Relaxed structures: P63/mmc Pt2Si3(0001) on Ia-3 Lu2O3(110)

11 cells of Pt2Si3(0001) on 2 of Lu2O3(110), with [5-4-10] along [001]; the film is strained by +4.4% and −2.1% in the plane and −0.7% along its normal. The learned potential PET-MAD placed the film on the substrate, for up to three pairs of terminations. DFT then relaxed up to 6 Å on each side of the interface, with the rest of the substrate held and the rest of the film rigid, and the same atoms of each slab alone.

The interface (80 Lu, 120 O, 44 Pt and 66 Si atoms), relaxed in r2SCAN+rVV10:
310
Lattice="5.9118 8.3605 0 -11.8235 8.3605 0 0 0 43.2" pbc="T T F"
O -3.636 7.742 7.279
O 5.231 7.742 7.279
O -6.857 9.109 7.277
O 2.011 9.109 7.277
Lu 1.667 4.94 7.351
O -5.064 4.956 7.356
O -0.438 5.33 7.445
O -8.02 13.316 7.356
Lu -1.288 13.3 7.351
O -3.394 13.69 7.445
Lu -7.609 11.172 7.543
Lu 1.258 11.172 7.543
O 1.951 2.932 7.619
Lu -1.708 7.018 7.563
O -1.005 11.293 7.619
Lu -4.664 15.379 7.563
O -2.59 3.157 7.67
Lu -4.771 9.493 7.723
Lu 4.097 9.493 7.723
O -5.546 11.518 7.67
Lu -4.627 6.384 8.856
Lu 4.241 6.384 8.856
O -9.61 8.266 8.887
O -0.742 8.266 8.887
O -6.918 6.172 9.017
O 1.949 6.173 9.017
Lu -1.437 4.136 9.108
Lu -4.393 12.496 9.108
O -0.464 2.188 9.172
Lu -7.423 8.334 9.191
Lu 1.444 8.334 9.191
O -3.42 10.548 9.172
O -2.495 6.112 9.286
O -5.451 14.472 9.286
O -5.255 8.445 9.548
O 3.612 8.445 9.548
Lu -10.188 10.306 9.489
Lu -1.321 10.306 9.489
O -7.92 10.463 9.533
O 0.948 10.463 9.533
Lu -1.287 7.152 10.85
Lu -4.243 15.513 10.85
O -2.499 3.146 10.898
O -4.913 5.439 10.87
O -5.455 11.506 10.898
O -7.869 13.799 10.87
O -0.446 5.077 10.991
O -3.402 13.438 10.991
Lu -1.303 1.327 11.061
Lu -7.19 5.506 11.083
Lu 1.678 5.506 11.083
Lu -4.259 9.687 11.061
O 1.973 3.367 11.151
O -8.06 7.6 11.234
O 0.807 7.6 11.234
O -11.003 9.106 11.248
O -2.136 9.106 11.248
O -0.983 11.727 11.151
Lu -4.619 3.291 11.299
Lu -7.575 11.652 11.299
O -5.079 8.356 12.572
O 3.788 8.356 12.572
Lu -1.674 4.319 12.652
O -2.252 6.504 12.657
Lu -4.63 12.679 12.652
O -5.208 14.865 12.657
O -8.164 10.13 12.807
O 0.703 10.13 12.807
Lu 1.478 2.09 12.892
Lu -4.434 6.27 12.892
Lu 4.434 6.27 12.892
Lu -1.478 10.451 12.892
O -0.704 2.41 12.977
O -3.659 10.771 12.977
O -6.615 6.037 13.127
O 2.252 6.037 13.127
Lu -7.194 8.222 13.132
Lu 1.674 8.222 13.132
O -3.788 4.185 13.212
O -6.744 12.545 13.212
Lu -1.282 0.906 14.462
O 2.123 3.41 14.538
O -0.832 4.946 14.546
Lu -4.238 9.267 14.462
O -0.832 11.77 14.538
O -3.788 13.306 14.546
O -10.852 9.18 14.623
O -1.985 9.18 14.623
Lu -1.674 7.038 14.702
Lu -7.586 11.219 14.702
Lu 1.282 11.219 14.702
Lu -4.63 15.399 14.702
O -8.419 7.459 14.781
O 0.449 7.459 14.781
Lu -7.586 5.364 14.942
Lu 1.282 5.364 14.942
O -3.927 7.134 14.858
O 4.941 7.134 14.858
O -6.361 9.409 14.866
O 2.507 9.409 14.866
O -3.659 4.094 16.192
O -6.615 12.454 16.192
O -0.971 2.046 16.277
Lu 1.282 2.229 16.272
O -3.927 10.406 16.277
Lu -1.674 10.589 16.272
O -6.361 6.411 16.427
O 2.507 6.411 16.427
Lu -1.478 4.18 16.512
Lu -7.39 8.361 16.512
Lu 1.478 8.361 16.512
Lu -4.434 12.541 16.512
O -8.419 10.31 16.597
O 0.449 10.31 16.597
O -1.985 6.315 16.747
O -4.941 14.675 16.747
O 0.704 4.267 16.832
Lu -4.238 6.132 16.752
O -2.252 12.627 16.832
Lu -7.194 14.492 16.752
Lu -4.238 2.997 18.082
Lu -7.194 11.357 18.082
O -8.419 7.312 18.158
O 0.449 7.312 18.158
O -6.361 9.262 18.243
O 2.507 9.262 18.243
O -10.852 9.587 18.166
O -1.985 9.587 18.166
Lu -1.282 1.322 18.322
Lu -7.194 5.503 18.322
Lu 1.674 5.503 18.322
Lu -4.238 9.683 18.322
O -3.927 7.541 18.401
O 4.941 7.541 18.401
O -2.123 3.414 18.478
O -5.079 4.951 18.486
O -5.079 11.775 18.478
O -8.035 13.311 18.486
Lu -10.542 7.454 18.562
Lu -1.674 7.454 18.562
O 0.852 4.172 19.848
O -2.155 12.56 19.804
Lu -7.58 8.503 19.892
Lu 1.247 8.493 19.881
O 0.682 10.65 19.858
O -8.178 10.686 19.872
O -2.245 5.943 20.068
Lu -4.423 6.279 20.144
Lu 4.43 6.288 20.132
Lu -1.483 10.45 20.13
O -5.22 14.332 20.084
O -6.598 6.611 20.173
O 2.241 6.574 20.228
Lu -10.347 10.431 20.157
O -0.702 1.84 20.323
O -3.672 10.221 20.35
Lu -1.276 4.039 20.352
O -9.708 8.35 20.431
Lu -4.231 12.429 20.368
O -0.869 8.335 20.468
Lu -7.188 5.133 21.681
Lu 1.667 5.074 21.72
O -4.933 5.003 21.833
O 2.097 9.063 21.759
O -6.698 9.218 21.777
O -3.776 7.526 21.887
O 5.057 7.553 21.851
Lu 1.287 11.234 21.904
Lu -7.54 11.303 21.863
O -7.926 13.439 21.91
O -2.476 3.231 21.986
Lu -1.678 7.002 22.035
O -0.949 11.377 22.013
O -5.441 11.715 22.047
Lu -4.609 15.459 22.006
O 2.081 2.986 22.108
O -0.432 5.18 22.142
Lu 4.221 9.509 22.107
Lu -4.549 9.572 22.189
O -3.433 13.629 22.166
O -6.802 6.476 23.231
O -9.452 8.464 23.222
O -0.273 2.115 23.314
O -0.812 8.373 23.366
O -3.308 10.751 23.423
Lu -4.715 6.319 23.543
Lu 4.158 6.474 23.53
Lu -1.296 3.898 23.649
O 1.945 6.208 23.707
Lu -7.381 8.404 23.658
Lu 1.288 8.462 23.707
Lu -4.381 12.529 23.715
O 0.884 10.483 23.786
O -2.496 5.776 23.938
Lu -10.131 10.263 23.934
Lu -1.255 10.37 23.859
O -7.693 10.758 23.929
O -5.539 14.53 23.948
O -5.1 8.465 24.041
O 3.529 8.637 24.078
Si 1.826 5.843 25.443
Si -7.333 11.298 25.498
Si -2.056 5.685 25.602
Si -4.64 8.582 25.647
Si -5.638 14.945 25.648
Si 3.509 9.34 25.652
Si -5.115 4.23 25.809
Pt 0.013 4.554 26.217
Pt -7.714 13.628 26.195
Si -7.886 7.327 26.298
Si -3.198 11.813 26.325
Pt -2.85 3.464 26.409
Si -0.73 8.715 26.453
Pt -5.256 10.659 26.528
Pt -0.27 0.391 26.641
Pt 1.545 8.078 26.611
Si 1.082 2.454 26.692
Pt -5.625 6.626 26.694
Pt -2.769 7.606 26.674
Pt -8.592 9.657 26.657
Pt -0.94 11.168 26.673
Pt -3.669 14.105 26.684
Si -5.7 12.861 27.366
Si 3.759 7.31 27.477
Si 1.266 10.363 27.532
Si -1.403 13.358 27.703
Si -1.094 2.444 27.818
Si -6.366 8.812 27.793
Si -2.779 9.743 27.841
Si -3.603 5.494 27.855
Si 0.159 6.208 28.029
Si -10.141 7.635 28.187
Si -8.865 11.342 28.374
Pt 0.713 3.68 29.078
Pt -3.061 2.96 29.245
Pt -7.284 12.927 29.23
Pt -5.686 5.887 29.349
Pt -1.914 6.721 29.26
Pt 1.938 7.435 29.29
Pt 5.479 8.225 29.334
Pt -8.421 9.054 29.339
Pt -4.685 9.838 29.306
Pt -0.853 10.448 29.35
Pt -3.436 13.664 29.356
Si -1.382 4.541 30.115
Si 2.358 5.263 30.12
Si -4.084 7.599 30.122
Si -0.254 8.29 30.128
Si -10.607 9.877 30.14
Si -6.76 10.711 30.144
Si -2.988 11.411 30.128
Si -5.63 14.431 30.131
Si -5.175 3.722 30.152
Si -7.753 6.883 30.167
Si 3.401 9.167 30.15
Si -3.056 3.069 31.712
Si 0.706 3.829 31.712
Si -5.743 6.109 31.712
Si -1.981 6.869 31.712
Si 1.781 7.629 31.712
Si 5.543 8.389 31.712
Si -8.43 9.149 31.712
Si -4.668 9.909 31.712
Si -0.906 10.67 31.712
Si -7.356 12.95 31.712
Si -3.594 13.71 31.712
Pt -5.193 3.928 32.525
Pt -1.431 4.689 32.525
Pt 2.331 5.449 32.525
Pt -7.88 6.969 32.525
Pt -4.118 7.729 32.525
Pt -0.356 8.489 32.525
Pt 3.406 9.249 32.525
Pt -10.567 10.009 32.525
Pt -6.805 10.769 32.525
Pt -3.043 11.529 32.525
Pt -5.73 14.569 32.525
Si -0.716 1.797 34.132
Si -3.403 4.837 34.132
Si 0.359 5.597 34.132
Si 4.121 6.357 34.132
Si -9.852 7.117 34.132
Si -6.09 7.877 34.132
Si -2.328 8.637 34.132
Si 1.434 9.397 34.132
Si -8.777 10.917 34.132
Si -5.015 11.677 34.132
Si -1.253 12.437 34.132
Pt -1.241 3.945 35.25
Pt 2.521 4.705 35.25
Pt -7.69 6.226 35.25
Pt -3.928 6.986 35.25
Pt -0.166 7.746 35.25
Pt 3.596 8.506 35.25
Pt -10.377 9.266 35.25
Pt -6.615 10.026 35.25
Pt -2.853 10.786 35.25
Pt 0.909 11.546 35.25
Pt -5.54 13.826 35.25
Si -2.881 2.382 35.866
Si 0.881 3.142 35.866
Si -5.569 5.422 35.866
Si -1.806 6.182 35.866
Si 1.956 6.942 35.866
Si -8.256 8.462 35.866
Si -4.494 9.222 35.866
Si -0.732 9.982 35.866
Si -7.181 12.262 35.866
Si -3.419 13.022 35.866
Si -6.106 16.063 35.866

The strained slab of P63/mmc Pt2Si3(0001) alone (44 Pt and 66 Si atoms), relaxed in r2SCAN+rVV10:
110
Lattice="5.9118 8.3605 0 -11.8235 8.3605 0 0 0 23.04" pbc="T T F"
Si 1.192 2.056 6.561
Si -5.257 4.336 6.561
Si -1.495 5.096 6.561
Si 2.267 5.856 6.561
Si -7.944 7.376 6.561
Si -4.182 8.136 6.561
Si -0.42 8.897 6.561
Si 3.342 9.657 6.561
Si -6.87 11.177 6.561
Si -3.107 11.937 6.561
Si -5.795 14.977 6.561
Pt -0.454 0.496 7.199
Pt -3.141 3.536 7.199
Pt 0.621 4.296 7.199
Pt -5.828 6.576 7.199
Pt -2.066 7.336 7.199
Pt 1.696 8.096 7.199
Pt -8.515 9.616 7.199
Pt -4.753 10.376 7.199
Pt -0.991 11.136 7.199
Pt -7.441 13.416 7.199
Pt -3.679 14.177 7.199
Si -0.96 2.624 8.354
Si -3.647 5.664 8.354
Si 0.115 6.424 8.355
Si 3.877 7.184 8.354
Si -10.097 7.944 8.354
Si -6.335 8.704 8.354
Si -2.572 9.464 8.354
Si 1.19 10.224 8.354
Si -9.022 11.744 8.354
Si -5.26 12.505 8.354
Si -1.498 13.265 8.354
Pt -2.91 2.864 9.894
Pt 0.852 3.624 9.895
Pt -5.597 5.904 9.894
Pt -1.835 6.664 9.894
Pt 1.927 7.424 9.894
Pt 5.689 8.184 9.894
Pt -8.284 8.944 9.894
Pt -4.522 9.704 9.894
Pt -0.76 10.464 9.894
Pt -7.209 12.744 9.894
Pt -3.447 13.505 9.894
Si -5.054 3.728 10.734
Si -1.292 4.488 10.734
Si 2.47 5.248 10.734
Si -7.741 6.769 10.734
Si -3.979 7.529 10.734
Si -0.217 8.289 10.734
Si 3.545 9.049 10.734
Si -10.428 9.809 10.734
Si -6.666 10.569 10.734
Si -2.904 11.329 10.734
Si -5.591 14.369 10.734
Si -2.983 2.971 12.304
Si 0.779 3.731 12.304
Si -5.67 6.011 12.304
Si -1.908 6.771 12.304
Si 1.854 7.531 12.304
Si 5.616 8.291 12.304
Si -8.357 9.051 12.304
Si -4.595 9.811 12.304
Si -0.833 10.572 12.304
Si -7.282 12.852 12.304
Si -3.52 13.612 12.304
Pt -5.119 3.83 13.117
Pt -1.357 4.59 13.117
Pt 2.405 5.35 13.117
Pt -7.806 6.87 13.117
Pt -4.044 7.63 13.117
Pt -0.282 8.391 13.117
Pt 3.48 9.151 13.117
Pt -10.494 9.911 13.117
Pt -6.732 10.671 13.117
Pt -2.97 11.431 13.117
Pt -5.657 14.471 13.117
Si -0.642 1.699 14.725
Si -3.33 4.739 14.725
Si 0.432 5.499 14.725
Si 4.194 6.259 14.725
Si -9.779 7.019 14.725
Si -6.017 7.779 14.725
Si -2.255 8.539 14.725
Si 1.507 9.299 14.725
Si -8.704 10.819 14.725
Si -4.942 11.579 14.725
Si -1.18 12.339 14.725
Pt -1.167 3.847 15.842
Pt 2.595 4.607 15.842
Pt -7.616 6.127 15.842
Pt -3.854 6.888 15.842
Pt -0.092 7.647 15.842
Pt 3.67 8.408 15.842
Pt -10.304 9.168 15.842
Pt -6.542 9.928 15.842
Pt -2.779 10.688 15.842
Pt 0.983 11.448 15.842
Pt -5.467 13.728 15.842
Si -2.808 2.284 16.459
Si 0.954 3.044 16.459
Si -5.495 5.324 16.459
Si -1.733 6.084 16.459
Si 2.029 6.844 16.459
Si -8.182 8.364 16.459
Si -4.42 9.124 16.459
Si -0.658 9.884 16.459
Si -7.107 12.164 16.459
Si -3.345 12.924 16.459
Si -6.032 15.964 16.459

The interface (80 Lu, 120 O, 44 Pt and 66 Si atoms), relaxed in r2SCAN+rVV10:
310
Lattice="5.9118 8.3605 0 -11.8235 8.3605 0 0 0 43.2" pbc="T T F"
O -3.636 7.742 7.292
O 5.231 7.742 7.292
O -6.857 9.109 7.29
O 2.011 9.109 7.29
Lu 1.667 4.94 7.364
O -5.064 4.956 7.369
O -8.02 13.316 7.369
Lu -1.288 13.3 7.364
O -0.438 5.33 7.459
O -3.394 13.69 7.459
O 1.951 2.932 7.633
Lu -1.708 7.018 7.576
Lu -7.609 11.172 7.556
Lu 1.258 11.172 7.556
O -1.005 11.293 7.633
Lu -4.664 15.379 7.576
O -2.59 3.157 7.683
Lu -4.771 9.493 7.736
Lu 4.097 9.493 7.736
O -5.546 11.518 7.683
Lu -4.627 6.384 8.87
Lu 4.241 6.384 8.87
O -9.61 8.266 8.9
O -0.742 8.266 8.9
O -6.918 6.172 9.03
O 1.949 6.173 9.03
Lu -1.437 4.136 9.121
Lu -4.393 12.496 9.121
O -0.464 2.188 9.186
Lu -7.423 8.334 9.204
Lu 1.444 8.334 9.204
O -3.42 10.548 9.186
O -2.495 6.112 9.299
O -5.451 14.472 9.299
Lu -10.188 10.306 9.502
Lu -1.321 10.306 9.502
O -7.92 10.463 9.546
O 0.948 10.463 9.546
O -5.255 8.445 9.561
O 3.612 8.445 9.561
O -2.499 3.146 10.911
O -4.913 5.439 10.884
Lu -1.287 7.152 10.863
O -5.455 11.506 10.911
O -7.869 13.799 10.884
Lu -4.243 15.513 10.863
O -0.446 5.077 11.005
O -3.402 13.438 11.005
Lu -1.303 1.327 11.074
Lu -7.19 5.506 11.096
Lu 1.678 5.506 11.096
Lu -4.259 9.687 11.074
O 1.973 3.367 11.164
O -8.06 7.6 11.247
O 0.807 7.6 11.247
O -0.983 11.727 11.164
Lu -4.619 3.291 11.312
O -11.003 9.106 11.261
O -2.136 9.106 11.261
Lu -7.575 11.652 11.312
O -5.079 8.356 12.585
O 3.788 8.356 12.585
Lu -1.674 4.319 12.665
O -2.252 6.504 12.67
Lu -4.63 12.679 12.665
O -5.208 14.865 12.67
O -8.164 10.13 12.82
O 0.703 10.13 12.82
Lu 1.478 2.09 12.905
Lu -4.434 6.27 12.905
Lu 4.434 6.27 12.905
Lu -1.478 10.451 12.905
O -0.704 2.41 12.99
O -3.659 10.771 12.99
O -6.615 6.037 13.14
O 2.252 6.037 13.14
Lu -7.194 8.222 13.145
Lu 1.674 8.222 13.145
O -3.788 4.185 13.225
O -6.744 12.545 13.225
Lu -1.282 0.906 14.475
Lu -4.238 9.267 14.475
O 2.123 3.41 14.551
O -0.832 4.946 14.559
O -10.852 9.18 14.636
O -1.985 9.18 14.636
O -0.832 11.77 14.551
O -3.788 13.306 14.559
Lu -1.674 7.038 14.715
Lu -7.586 11.219 14.715
Lu 1.282 11.219 14.715
Lu -4.63 15.399 14.715
O -8.419 7.459 14.794
O 0.449 7.459 14.794
O -3.927 7.134 14.871
O 4.941 7.134 14.871
O -6.361 9.409 14.879
O 2.507 9.409 14.879
Lu -7.586 5.364 14.955
Lu 1.282 5.364 14.955
O -3.659 4.094 16.206
O -6.615 12.454 16.206
O -0.971 2.046 16.29
Lu 1.282 2.229 16.285
O -3.927 10.406 16.29
Lu -1.674 10.589 16.285
O -6.361 6.411 16.44
O 2.507 6.411 16.44
Lu -1.478 4.18 16.525
Lu -7.39 8.361 16.525
Lu 1.478 8.361 16.525
Lu -4.434 12.541 16.525
O -8.419 10.31 16.61
O 0.449 10.31 16.61
O 0.704 4.267 16.845
Lu -4.238 6.132 16.765
O -1.985 6.315 16.76
O -2.252 12.627 16.845
Lu -7.194 14.492 16.765
O -4.941 14.675 16.76
Lu -4.238 2.997 18.095
Lu -7.194 11.357 18.095
O -8.419 7.312 18.172
O 0.449 7.312 18.172
O -10.852 9.587 18.18
O -1.985 9.587 18.18
Lu -1.282 1.322 18.335
Lu -7.194 5.503 18.335
Lu 1.674 5.503 18.335
O -6.361 9.262 18.256
O 2.507 9.262 18.256
Lu -4.238 9.683 18.335
O -3.927 7.541 18.414
O 4.941 7.541 18.414
O -2.123 3.414 18.491
O -5.079 4.951 18.499
O -5.079 11.775 18.491
O -8.035 13.311 18.499
Lu -10.542 7.454 18.576
Lu -1.674 7.454 18.576
O -2.164 12.562 19.811
O 0.848 4.188 19.868
Lu -7.576 8.508 19.915
Lu 1.244 8.499 19.884
O -8.159 10.69 19.902
O 0.677 10.651 19.863
O -2.242 5.943 20.085
Lu -4.423 6.282 20.15
Lu 4.433 6.287 20.149
Lu -10.341 10.444 20.145
Lu -1.487 10.447 20.137
O -5.221 14.336 20.104
O -6.596 6.617 20.18
O 2.247 6.58 20.244
O -0.701 1.848 20.335
Lu -1.276 4.041 20.37
O -9.717 8.359 20.448
O -3.678 10.209 20.372
Lu -4.235 12.421 20.375
O -0.872 8.329 20.47
Lu -7.191 5.14 21.68
Lu 1.678 5.096 21.732
O -4.928 5.005 21.823
O 2.092 9.083 21.751
O -6.688 9.219 21.817
O -3.777 7.514 21.907
O 5.051 7.561 21.882
Lu 1.292 11.247 21.907
Lu -7.527 11.296 21.909
O -2.461 3.252 22.034
Lu -1.686 7.009 22.042
O -0.943 11.399 21.997
O -5.45 11.714 22.044
O -7.92 13.45 21.953
Lu -4.613 15.46 22.02
O 2.104 3.012 22.079
Lu 4.214 9.524 22.124
O -0.42 5.19 22.179
Lu -4.54 9.545 22.223
O -3.442 13.639 22.179
O -6.776 6.475 23.218
O -9.403 8.425 23.222
O -0.243 2.125 23.293
O -0.849 8.44 23.308
O -3.322 10.767 23.405
Lu -4.711 6.278 23.553
Lu 4.15 6.511 23.558
Lu -1.25 3.912 23.682
Lu -7.329 8.367 23.709
Lu 1.248 8.489 23.683
Lu -4.41 12.538 23.7
O 1.947 6.232 23.756
Lu -10.071 10.249 23.832
Lu -1.271 10.441 23.842
O 0.876 10.501 23.783
O -2.489 5.755 24.009
O -7.712 10.761 24.034
O -5.581 14.53 24.042
O -5.048 8.431 24.147
O 3.47 8.678 24.08
Si 1.839 5.965 25.508
Si -7.297 11.272 25.634
Si -2.096 5.6 25.687
Si 3.331 9.423 25.657
Si -5.389 4.442 25.81
Si -4.626 8.481 25.796
Si -5.834 14.917 25.77
Si -3.237 12.011 26.22
Si -8.211 7.525 26.254
Si -0.703 8.944 26.261
Si 0.82 2.291 26.355
Pt 0.089 4.618 26.415
Pt -7.824 13.557 26.461
Pt -3.149 3.548 26.645
Pt 1.47 8.12 26.685
Pt -5.147 10.631 26.701
Pt -2.543 7.609 26.8
Pt 5.335 8.737 26.807
Pt -6.005 6.743 26.872
Pt -8.793 9.825 26.903
Pt -1.08 11.214 26.856
Pt -3.844 14.19 26.892
Si 2.383 3.759 27.607
Si -3.92 5.722 27.629
Si -0.317 6.692 27.622
Si 3.563 7.348 27.627
Si 1.099 10.412 27.626
Si -5.725 12.814 27.615
Si -1.186 2.674 27.679
Si -6.629 8.982 27.699
Si -2.981 9.822 27.695
Si -1.642 13.447 27.732
Si -10.306 8.072 27.763
Si -7.779 13.599 29.13
Si -3.33 3.615 29.213
Si 0.273 4.541 29.2
Si 1.4 8.21 29.206
Si -5.105 10.645 29.232
Si -0.688 0.548 29.298
Si -6.046 6.745 29.334
Si -2.473 7.576 29.272
Si -1.209 11.253 29.346
Si -8.77 9.855 29.365
Si -3.915 14.284 29.357
Pt -1.204 2.83 30.05
Pt 2.39 3.731 30.028
Pt -3.93 5.824 30.035
Pt -0.35 6.758 30.029
Pt -5.694 12.838 30.046
Pt 3.501 7.422 30.053
Pt -10.34 8.19 30.119
Pt -6.625 8.983 30.084
Pt -3.01 9.799 30.079
Pt 0.931 10.43 30.063
Pt -1.758 13.505 30.111
Si 0.934 2.022 31.438
Si -5.515 4.302 31.438
Si -1.753 5.062 31.438
Si 2.009 5.822 31.438
Si -8.202 7.343 31.438
Si -4.44 8.102 31.438
Si -0.678 8.863 31.438
Si 3.084 9.623 31.438
Si -7.127 11.143 31.438
Si -3.365 11.903 31.438
Si -6.053 14.943 31.438
Pt -1.187 2.838 32.793
Pt -3.875 5.878 32.793
Pt -0.113 6.638 32.793
Pt 3.649 7.398 32.793
Pt -10.324 8.158 32.793
Pt -6.562 8.918 32.793
Pt -2.8 9.678 32.793
Pt 0.962 10.438 32.793
Pt -9.249 11.958 32.793
Pt -5.487 12.718 32.793
Pt -1.725 13.478 32.793
Si -0.628 0.622 33.501
Si -3.315 3.663 33.501
Si 0.447 4.423 33.501
Si -6.003 6.703 33.501
Si -2.241 7.463 33.501
Si 1.521 8.223 33.501
Si -8.69 9.743 33.501
Si -4.928 10.503 33.501
Si -1.166 11.263 33.501
Si -7.615 13.543 33.501
Si -3.853 14.303 33.501
Si -1.194 2.828 35.276
Si -3.882 5.869 35.276
Si -0.12 6.629 35.276
Si 3.643 7.389 35.276
Si -10.331 8.149 35.276
Si -6.569 8.909 35.276
Si -2.807 9.669 35.276
Si 0.955 10.429 35.276
Si -9.256 11.949 35.276
Si -5.494 12.709 35.276
Si -1.732 13.469 35.276
Pt -0.633 0.616 35.823
Pt -3.321 3.656 35.823
Pt 0.442 4.416 35.823
Pt -6.008 6.696 35.823
Pt -2.246 7.456 35.823
Pt 1.516 8.216 35.823
Pt -8.695 9.736 35.823
Pt -4.933 10.496 35.823
Pt -1.171 11.256 35.823
Pt -7.62 13.537 35.823
Pt -3.858 14.297 35.823

The strained slab of P63/mmc Pt2Si3(0001) alone (44 Pt and 66 Si atoms), relaxed in r2SCAN+rVV10:
110
Lattice="5.9118 8.3605 0 -11.8235 8.3605 0 0 0 23.04" pbc="T T F"
Si 0.959 2.219 6.636
Si -5.49 4.499 6.636
Si -1.728 5.259 6.636
Si 2.034 6.019 6.636
Si -8.177 7.539 6.636
Si -4.415 8.299 6.636
Si -0.653 9.059 6.636
Si 3.109 9.819 6.636
Si -7.102 11.339 6.636
Si -3.34 12.099 6.636
Si -6.027 15.139 6.636
Pt -0.666 0.636 7.39
Pt -3.354 3.676 7.39
Pt 0.408 4.436 7.39
Pt -6.041 6.716 7.39
Pt -2.279 7.476 7.39
Pt 1.483 8.237 7.39
Pt -8.728 9.757 7.39
Pt -4.966 10.517 7.39
Pt -1.204 11.277 7.39
Pt -7.653 13.557 7.39
Pt -3.891 14.317 7.39
Si -1.222 2.859 8.273
Si 2.54 3.619 8.273
Si -3.91 5.899 8.273
Si -0.148 6.659 8.273
Si 3.614 7.419 8.273
Si -10.359 8.179 8.273
Si -6.597 8.939 8.273
Si -2.835 9.699 8.273
Si 0.927 10.459 8.273
Si -5.522 12.739 8.273
Si -1.76 13.499 8.273
Si -0.715 0.672 9.894
Si -3.403 3.712 9.894
Si 0.359 4.472 9.894
Si -6.09 6.752 9.894
Si -2.328 7.512 9.894
Si 1.434 8.272 9.894
Si -8.777 9.792 9.894
Si -5.015 10.552 9.894
Si -1.253 11.312 9.894
Si -7.702 13.592 9.894
Si -3.94 14.353 9.894
Pt -1.281 2.893 10.662
Pt 2.481 3.654 10.662
Pt -3.968 5.934 10.662
Pt -0.206 6.694 10.662
Pt 3.556 7.454 10.662
Pt -10.417 8.214 10.662
Pt -6.655 8.974 10.662
Pt -2.893 9.734 10.662
Pt 0.869 10.494 10.662
Pt -5.58 12.774 10.662
Pt -1.818 13.534 10.662
Si 0.916 2.054 12.034
Si -5.533 4.334 12.034
Si -1.771 5.094 12.034
Si 1.991 5.854 12.034
Si -8.22 7.374 12.034
Si -4.458 8.134 12.034
Si -0.696 8.894 12.034
Si 3.066 9.654 12.034
Si -7.145 11.174 12.034
Si -3.384 11.934 12.034
Si -6.071 14.974 12.034
Pt -1.206 2.869 13.389
Pt 2.556 3.629 13.389
Pt -3.893 5.909 13.389
Pt -0.131 6.669 13.389
Pt 3.631 7.429 13.389
Pt -10.342 8.189 13.389
Pt -6.58 8.949 13.389
Pt -2.818 9.709 13.389
Pt 0.944 10.469 13.389
Pt -5.505 12.75 13.389
Pt -1.743 13.51 13.389
Si -0.646 0.654 14.097
Si -3.334 3.694 14.097
Si 0.428 4.454 14.097
Si -6.021 6.734 14.097
Si -2.259 7.494 14.097
Si 1.503 8.254 14.097
Si -8.708 9.774 14.097
Si -4.946 10.534 14.097
Si -1.184 11.294 14.097
Si -7.633 13.574 14.097
Si -3.871 14.334 14.097
Si -1.213 2.86 15.872
Si 2.55 3.62 15.872
Si -3.9 5.9 15.872
Si -0.138 6.66 15.872
Si 3.624 7.42 15.872
Si -10.349 8.18 15.872
Si -6.587 8.94 15.872
Si -2.825 9.7 15.872
Si 0.937 10.46 15.872
Si -5.512 12.74 15.872
Si -1.75 13.5 15.872
Pt -0.651 0.647 16.419
Pt -3.339 3.687 16.419
Pt 0.424 4.447 16.419
Pt -6.026 6.728 16.419
Pt -2.264 7.487 16.419
Pt 1.498 8.248 16.419
Pt -8.713 9.768 16.419
Pt -4.951 10.528 16.419
Pt -1.189 11.288 16.419
Pt -7.638 13.568 16.419
Pt -3.876 14.328 16.419
